Relaxed crystal structures

FeTe2 (Pnnm), relaxed in LAK:
{"group": "Pnnm", "cell": {"a": 5.721, "b": 6.845, "c": 4.257}, "sites": [["Fe", "2a", 0, 0, 0], ["Te", "4g", 0.1963, 0.3716, 0]]}
